Relaxed point defects in CaMo16O44 (R-3)

Each is one defect in a periodic cell, named by the atoms that it adds and removes. Nearby atoms may have rearranged, and its site needn't be the most stable one. Unless it was free, the lattice is the bulk crystal's, which may come from another functional.

One O vacancy (CaMo16O43), relaxed in r2SCAN:
60
Lattice="5.4042 9.3604 0 5.4042 -9.3604 0 0 24.961 -9.1524" pbc="T T T"
O 6.587 22.782 -9.15
O 5.622 20.234 -9.063
O 3.856 22.264 -9.052
Ca 10.505 25.153 -9.122
O 1.111 23.028 -8.735
O 6.828 17.399 -8.539
O 8.316 25.177 -8.368
Mo 0.314 21.47 -7.956
Mo 8.407 17.623 -7.858
Mo 5.443 21.82 -7.767
Mo 7.467 26.576 -7.799
O 1.559 20.688 -7.006
O 4.34 12.337 -6.878
O 3.151 18.28 -6.862
O 8.523 19.106 -6.876
O 5.445 15.581 -6.844
O 8.803 16.213 -6.833
O 6.925 21.347 -6.797
O 5.157 23.376 -6.792
O 6.112 26.043 -6.785
O 4.285 20.851 -6.699
Mo 2.902 11.436 -5.699
Mo 10.306 15.431 -5.633
Mo 3.091 19.933 -5.643
Mo 5.38 15.579 -5.12
O 7.019 9.516 -4.709
O 6.344 5.573 -4.581
O 1.698 10.456 -4.626
O 8.154 12.035 -4.553
O 2.709 12.907 -4.597
O 9.103 14.521 -4.582
O 3.685 15.461 -4.621
O 4.448 19.313 -4.553
O 4.684 7.794 -4.476
O 4.416 10.675 -4.504
O 6.327 14.201 -4.534
O 6.027 17.105 -4.429
Mo 5.427 9.318 -3.949
Mo 0.579 9.576 -3.583
Mo 7.745 4.991 -3.524
Mo 7.984 13.521 -3.483
O 5.662 1.575 -2.385
O 3.964 3.656 -2.38
O 6.624 4.044 -2.396
O 9.398 4.577 -2.313
O 2.25 5.847 -2.284
O 7.627 6.67 -2.293
O 1.91 8.733 -2.296
O 6.566 12.613 -2.294
O 5.617 9.293 -2.217
Mo 5.412 3.097 -1.368
Mo 10.535 3.65 -1.309
Mo 2.38 7.31 -1.292
O 3.095 -0.264 -1.089
Mo 2.597 -1.855 -0.781
O 9.725 2.213 -0.771
O 3.983 7.423 -0.625
O 5.295 4.77 -0.089
O 4.176 2.219 -0.023
O 6.832 2.533 -0.024
